Relaxed surfaces of SiRu2Al4Fe (P4/mmm)

Miller indices refer to the conventional cell with roughly a = 3.0 Å, c = 11.2 Å. A slab's termination, or an adsorbate's site, needn't be the most stable one. Unless it was free, the lattice is the bulk crystal's, which may come from another functional.

A (001) slab (8 Al, 2 Fe, 4 Ru and 2 Si atoms, net moment 0.2 μB), relaxed in r2SCAN with the first 6 atoms held:
16
Lattice="3.0295 0 0 0 5.9913 0 0 0 24.1873" pbc="T T F"
Si 0 0 10.015
Si 0 2.996 10.015
Ru 1.515 1.498 11.426
Ru 1.515 4.493 11.426
Al 0 0 12.82
Al 0 2.996 12.82
Al 0 0 7.221
Al 0 2.996 7.261
Ru 1.515 1.495 8.577
Ru 1.515 4.496 8.577
Al 1.515 1.498 14.438
Al 1.515 4.493 14.438
Fe 0 0 15.712
Fe 0 2.996 15.713
Al 1.515 1.498 16.98
Al 1.515 4.493 16.98

A (110) slab (40 Al, 10 Fe, 20 Ru and 10 Si atoms), relaxed in r2SCAN:
80
Lattice="8.521 0 0 -4.2605 11.3848 0 0 0 22.9405" pbc="T T F"
Al -0.071 2.722 7.071
Al 4.19 2.722 7.071
Al 2.063 4.311 7.099
Al 6.324 4.311 7.099
Al -2.197 7.074 7.099
Al 2.063 7.074 7.099
Al -0.071 8.663 7.071
Al 4.19 8.663 7.071
Si 4.182 0 7.182
Si 8.443 0 7.182
Fe -0.058 5.692 7.2
Fe 4.202 5.692 7.2
Ru 2.053 1.374 7.32
Ru 6.313 1.374 7.32
Ru -2.208 10.011 7.32
Ru 2.053 10.011 7.32
Si 2.04 0 9.346
Si 6.301 0 9.346
Al 2.041 2.785 9.324
Al 6.302 2.785 9.324
Al -0.091 4.392 9.34
Al 4.17 4.392 9.34
Fe 2.045 5.692 9.327
Fe 6.306 5.692 9.327
Al -0.091 6.993 9.34
Al 4.17 6.993 9.34
Al -2.219 8.6 9.324
Al 2.041 8.6 9.324
Ru -0.088 1.43 9.382
Ru 4.173 1.43 9.382
Ru -0.088 9.955 9.382
Ru 4.173 9.955 9.382
Si 4.165 0 11.47
Si 8.425 0 11.47
Ru 2.034 1.414 11.47
Ru 6.295 1.414 11.47
Al -0.096 2.799 11.47
Al 4.165 2.799 11.47
Al 2.034 4.423 11.47
Al 6.295 4.423 11.47
Fe -0.096 5.692 11.47
Fe 4.165 5.692 11.47
Al -2.226 6.962 11.47
Al 2.034 6.962 11.47
Al -0.096 8.586 11.47
Al 4.165 8.586 11.47
Ru -2.226 9.97 11.47
Ru 2.034 9.97 11.47
Si 2.029 0 13.594
Si 6.289 0 13.594
Ru -0.104 1.43 13.559
Ru 4.157 1.43 13.559
Al 2.028 2.785 13.617
Al 6.288 2.785 13.617
Al -0.101 4.392 13.601
Al 4.159 4.392 13.601
Fe 2.024 5.692 13.613
Fe 6.284 5.692 13.613
Al -0.101 6.993 13.601
Al 4.159 6.993 13.601
Al -2.233 8.6 13.617
Al 2.028 8.6 13.617
Ru -0.104 9.955 13.559
Ru 4.157 9.955 13.559
Ru 2.016 1.374 15.621
Ru 6.277 1.374 15.621
Ru -2.244 10.011 15.621
Ru 2.016 10.011 15.621
Fe -0.133 5.692 15.741
Fe 4.127 5.692 15.741
Si 4.147 0 15.758
Si 8.408 0 15.758
Al 2.006 4.311 15.841
Al 6.266 4.311 15.841
Al -2.255 7.074 15.841
Al 2.006 7.074 15.841
Al -0.121 2.722 15.87
Al 4.14 2.722 15.87
Al -0.121 8.663 15.87
Al 4.14 8.663 15.87
